Relaxed point defects in Ta4Cu3O12 (C2/m)

Each is one defect in a periodic cell, named by the atoms that it adds and removes. Nearby atoms may have rearranged, and its site needn't be the most stable one. Unless it was free, the lattice is the bulk crystal's, which may come from another functional.

One O vacancy (Cu12O47Ta16, net moment 2 μB), relaxed in r2SCAN:
75
Lattice="-9.3212 0 6.6123 9.4524 8.3834 0.3318 -9.4524 8.3834 -0.3318" pbc="T T T"
Ta -0.035 6.79 0.027
Ta -0.006 10.021 0.017
Ta -0.191 15.206 0.058
Ta 4.624 5.749 0.203
Ta 4.679 10.991 0.169
O -1.239 8.396 0.275
O 3.414 4.175 0.408
O 8.113 8.447 0.521
O 3.525 12.628 0.466
O -6.039 9.769 0.567
O -1.217 5.506 0.724
O -5.866 6.945 0.669
O -1.333 11.176 0.697
O -1.345 13.933 0.667
O -1.123 2.761 0.866
O 3.433 7.025 0.87
O 3.445 9.794 0.899
Ta -7.028 8.257 1.113
O -8.698 7.072 1.484
Ta -2.486 12.508 1.471
Ta -2.339 4.166 1.562
Ta 2.327 8.403 1.635
O -3.847 2.796 1.659
O -3.791 5.568 1.684
O -3.967 11.168 1.667
O -3.945 13.952 1.669
O 0.827 7.029 1.834
O 0.847 9.815 1.814
O -6.885 8.611 2.982
O -1.73 12.582 3.133
O -1.668 4.248 3.243
Cu -9.399 6.841 3.158
Cu -4.676 2.664 3.287
Cu -4.62 5.682 3.312
O -12.318 8.387 3.268
O 3.026 8.387 3.329
Cu -4.762 11.126 3.317
Cu -4.682 14.136 3.33
O -7.627 4.277 3.392
Cu -5.062 8.509 3.359
Cu -0.055 9.95 3.37
Cu 0.047 12.628 3.423
Cu 0.04 6.942 3.473
O -7.56 12.72 3.538
Cu 0.107 4.384 3.578
O -3.28 8.31 3.639
Cu 4.809 8.386 3.622
Cu -8.403 9.119 3.922
O -10.008 9.698 4.733
O -10.178 6.952 4.799
O -5.491 2.783 4.925
O -5.456 5.587 4.931
Ta -11.6 8.442 4.946
O -0.974 9.898 4.939
O -5.499 11.253 4.981
O -5.398 14.044 5.008
Ta -6.981 4.251 5.103
O -0.765 7.111 5.095
Ta -2.433 8.308 5.257
Ta -6.984 12.73 5.277
O -12.718 7.051 5.738
O -12.776 9.784 5.697
O -8.168 2.853 5.781
O -8.062 5.616 5.881
O -8.071 14.188 5.944
O -8.119 11.33 5.966
O -3.386 6.928 6.074
O -3.409 9.746 6.058
O -12.732 4.174 6.167
O -12.86 12.54 6.179
Ta -9.547 1.691 6.275
O -8.069 8.417 6.321
O -17.632 8.672 6.268
Ta -13.85 5.742 6.412
Ta -14.073 10.971 6.376
